Relaxed structures: In0.8125Ga0.1875As/In0.25Al0.75As on In0.375Al0.625As(001)

Each layer is strained to the substrate's lattice, and an alloy is one quasirandom cell.

Bulk In0.25Al0.75As, strained in its (001) plane (12 Al, 16 As and 4 In atoms), relaxed in r2SCAN+rVV10:
32
Lattice="8.235 0 0 0 8.235 0 0 0 11.4144" pbc="T T T"
Al 4.163 4.133 0.688
Al 8.187 4.137 0.687
Al 4.17 8.218 0.689
In 8.181 8.214 0.687
As 2.056 4.118 1.963
As 2.156 0.001 2.05
As 6.175 4.13 2.163
As 6.075 8.228 2.25
In 2.072 2.081 3.595
Al 6.16 2.076 3.599
In 2.073 6.155 3.594
Al 6.162 6.162 3.591
As 4.214 2.068 5.106
As 8.138 2.059 5.081
As 4.227 6.166 5.082
As 8.127 6.176 5.058
Al 4.159 4.131 6.446
Al 8.187 4.132 6.442
Al 8.19 8.221 6.446
Al 4.162 8.22 6.451
As 2.065 4.214 7.737
As 2.059 8.139 7.762
As 6.177 0 7.894
As 6.162 4.117 7.869
In 2.082 2.072 9.248
Al 2.078 6.161 9.241
Al 6.16 2.073 9.254
Al 6.163 6.161 9.253
As 8.228 6.077 10.589
As 8.13 2.157 10.676
As 4.133 6.175 10.675
As 4.231 2.058 10.762

A superlattice of the two layers (17 Al, 48 As, 5 Ga and 26 In atoms), relaxed in r2SCAN:
96
Lattice="8.235 0 0 0 8.235 0 0 0 35.7118" pbc="T T T"
In 8.181 4.135 0.827
In 4.172 8.219 0.831
Ga 4.182 4.137 0.865
In 8.164 8.218 0.868
As 2.152 4.119 2.229
As 2.069 0.005 2.347
As 6.092 4.207 2.409
As 6.144 8.13 2.528
In 2.103 2.102 3.883
In 6.143 2.088 3.942
In 2.089 6.14 3.881
Ga 6.131 6.13 3.943
As 8.148 6.157 5.34
As 0.023 2.061 5.434
As 4.189 6.078 5.46
As 4.105 2.154 5.551
Ga 4.128 4.134 6.979
In 8.228 4.135 6.981
In 4.124 8.212 6.986
In 8.223 8.204 6.978
As 2.16 4.133 8.446
As 6.077 4.119 8.46
As 6.167 0 8.579
As 2.064 8.228 8.565
In 2.1 2.101 10.109
In 6.14 2.099 10.111
In 2.1 6.141 10.104
In 6.137 6.137 10.107
As 0.002 6.156 11.629
As 8.229 2.075 11.656
As 4.116 6.088 11.75
As 4.129 2.151 11.775
Ga 4.127 4.136 13.219
In 8.222 4.133 13.247
In 8.216 8.216 13.219
In 4.127 8.221 13.253
As 2.173 4.121 14.68
As 6.059 4.209 14.733
As 2.045 0.004 14.801
As 6.179 8.13 14.856
In 2.108 2.102 16.326
In 6.136 2.091 16.266
In 2.098 6.14 16.328
Ga 6.131 6.13 16.275
As 8.111 6.046 17.725
As 8.212 2.181 17.816
As 4.24 6.173 17.861
As 4.153 2.057 17.953
In 8.168 8.21 19.206
Al 4.174 4.132 19.269
Al 8.172 4.134 19.256
Al 4.182 8.217 19.266
As 2.051 4.146 20.521
As 2.143 8.212 20.591
As 6.176 4.114 20.744
As 6.091 0.006 20.815
In 2.068 2.078 22.123
Al 6.166 6.165 22.147
Al 6.165 2.073 22.179
In 2.069 6.16 22.17
As 8.15 2.06 23.64
As 4.233 6.169 23.641
As 8.122 6.178 23.623
As 4.201 2.067 23.658
Al 4.158 4.131 25.003
Al 8.189 4.131 25.001
Al 4.16 8.223 25.006
Al 8.192 8.223 25.003
As 2.064 4.216 26.296
As 2.058 8.139 26.315
As 6.177 0.003 26.443
As 6.165 4.117 26.425
In 2.077 2.069 27.803
Al 6.163 2.07 27.805
Al 2.073 6.166 27.793
Al 6.165 6.167 27.804
As 8.228 6.093 29.148
As 8.127 2.144 29.236
As 4.129 6.18 29.216
As 4.231 2.056 29.304
Al 4.16 4.135 30.632
Al 8.187 4.138 30.637
Al 4.164 8.219 30.646
In 8.177 8.216 30.694
As 2.058 4.108 31.905
As 2.176 0.014 32.039
As 6.17 4.138 32.097
As 6.04 8.223 32.232
Al 6.142 2.1 33.54
In 2.1 6.135 33.541
In 2.1 2.105 33.585
Al 6.141 6.142 33.559
As 8.14 6.187 34.945
As 8.116 2.05 34.976
As 4.247 2.177 35.097
As 4.22 6.06 35.068
